Relaxed structures: R-3m Sb2Te2Se(0001) on P-3m1 Tm2O2S(0001)

3 cells of Sb2Te2Se(0001) on 4 of Tm2O2S(0001), with [1-100] along [11-20]; the film is strained by +1.9% and +1.9% in the plane and −1.8% along its normal. The learned potential PET-MAD placed the film on the substrate, for up to three pairs of terminations. DFT then relaxed up to 6 Å on each side of the interface, with the rest of the substrate held and the rest of the film rigid, and the same atoms of each slab alone.

The interface (24 O, 12 S, 18 Sb, 9 Se, 18 Te and 24 Tm atoms), relaxed in r2SCAN+rVV10:
105
Lattice="7.4109 0 0 -3.7054 6.418 0 0 0 61.44" pbc="T T F"
O -0.001 2.14 6.758
O 3.705 2.14 6.758
O -1.853 5.349 6.758
O 1.852 5.349 6.758
Tm 1.851 1.07 7.379
Tm 5.557 1.07 7.379
Tm -0.002 4.279 7.379
Tm 3.704 4.279 7.379
S -0.001 0.001 9.279
S 3.704 0.001 9.279
S -1.854 3.21 9.279
S 1.852 3.21 9.279
Tm -0.002 2.139 11.168
Tm 3.703 2.139 11.168
Tm -1.855 5.348 11.168
Tm 1.85 5.348 11.168
O 1.853 1.07 11.788
O 5.558 1.07 11.788
O 0 4.279 11.788
O 3.705 4.279 11.788
O 0 2.139 13.461
O 3.705 2.139 13.461
O -1.853 5.348 13.461
O 1.853 5.348 13.461
Tm 1.853 1.07 14.026
Tm 5.558 1.07 14.026
Tm 0 4.279 14.026
Tm 3.705 4.279 14.026
S 0 0 15.861
S 3.705 0 15.861
S -1.853 3.209 15.861
S 1.853 3.209 15.861
Tm 0 2.139 17.697
Tm 3.705 2.139 17.697
Tm -1.853 5.348 17.697
Tm 1.853 5.348 17.697
O 1.853 1.07 18.262
O 5.558 1.07 18.262
O 0 4.279 18.262
O 3.705 4.279 18.262
O 0 2.139 19.935
O 3.705 2.139 19.933
O -1.852 5.348 19.933
O 1.852 5.349 19.933
Tm 1.853 1.069 20.498
Tm 5.557 1.069 20.498
Tm 0 4.28 20.498
Tm 3.705 4.279 20.496
S 3.704 0 22.342
S 1.856 3.21 22.337
S 5.553 3.211 22.337
S 3.705 6.413 22.337
Tm -0.001 2.139 24.152
Tm 3.714 2.142 24.187
Tm 1.85 5.337 24.184
Tm -1.863 5.354 24.186
O 5.578 1.049 24.748
O 1.859 1.095 24.749
O -0.028 4.271 24.746
O 3.704 4.278 24.76
Te 4.843 2.148 27.768
Te 1.273 4.289 27.769
Te -2.496 6.314 27.768
Sb 3.677 4.25 29.442
Sb -0.028 6.39 29.44
Sb -0.027 2.112 29.541
Se 6.153 0.048 31.229
Se 2.372 2.077 31.227
Se -1.2 4.207 31.229
Sb 4.912 2.111 32.984
Sb 1.206 4.25 32.984
Sb -2.499 6.389 32.984
Te -0.029 2.111 34.686
Te 3.677 4.25 34.686
Te -0.029 6.389 34.686
Te 2.442 2.111 37.738
Te -1.264 4.25 37.738
Te 2.442 6.389 37.738
Sb 4.912 2.111 39.44
Sb 1.206 4.25 39.44
Sb -2.499 6.389 39.44
Se -0.029 2.111 41.189
Se 3.677 4.25 41.189
Se -0.029 6.389 41.189
Sb 2.442 2.111 42.937
Sb -1.264 4.25 42.937
Sb 2.442 6.389 42.937
Te 4.912 2.111 44.64
Te 1.206 4.25 44.64
Te -2.499 6.389 44.64
Te -0.029 2.111 47.691
Te 3.677 4.25 47.691
Te -0.029 6.389 47.691
Sb 2.442 2.111 49.394
Sb -1.264 4.25 49.394
Sb 2.442 6.389 49.394
Se 4.919 2.114 51.15
Se 1.213 4.253 51.15
Se -2.492 6.393 51.15
Sb -0.022 2.113 52.912
Sb 3.684 4.253 52.912
Sb -0.022 6.392 52.912
Te 2.448 2.111 54.601
Te -1.258 4.25 54.601
Te 2.448 6.39 54.601

The strained slab of R-3m Sb2Te2Se(0001) alone (18 Sb, 9 Se and 18 Te atoms), relaxed in r2SCAN+rVV10:
45
Lattice="7.4109 0 0 -3.7054 6.418 0 0 0 40.32" pbc="T T F"
Te 4.906 2.105 6.752
Te 1.201 4.245 6.751
Te -2.504 6.383 6.75
Sb -0.037 2.109 8.44
Sb 3.667 4.25 8.441
Sb -0.038 6.388 8.439
Se 2.441 2.109 10.198
Se -1.263 4.247 10.198
Se 2.442 6.388 10.199
Sb 4.91 2.108 11.952
Sb 1.205 4.248 11.952
Sb -2.501 6.387 11.952
Te -0.03 2.108 13.655
Te 3.675 4.248 13.655
Te -0.03 6.387 13.655
Te 2.44 2.108 16.706
Te -1.266 4.248 16.706
Te 2.44 6.387 16.706
Sb 4.91 2.108 18.409
Sb 1.205 4.248 18.409
Sb -2.501 6.387 18.409
Se -0.03 2.108 20.157
Se 3.675 4.248 20.157
Se -0.03 6.387 20.157
Sb 2.44 2.108 21.906
Sb -1.266 4.248 21.906
Sb 2.44 6.387 21.906
Te 4.91 2.108 23.608
Te 1.205 4.248 23.608
Te -2.501 6.387 23.608
Te -0.03 2.108 26.66
Te 3.675 4.248 26.66
Te -0.03 6.387 26.66
Sb 2.44 2.108 28.362
Sb -1.266 4.248 28.362
Sb 2.44 6.387 28.362
Se 4.917 2.112 30.118
Se 1.211 4.251 30.118
Se -2.494 6.391 30.118
Sb -0.023 2.111 31.881
Sb 3.682 4.251 31.881
Sb -0.023 6.39 31.881
Te 2.446 2.109 33.569
Te -1.26 4.248 33.569
Te 2.446 6.388 33.569
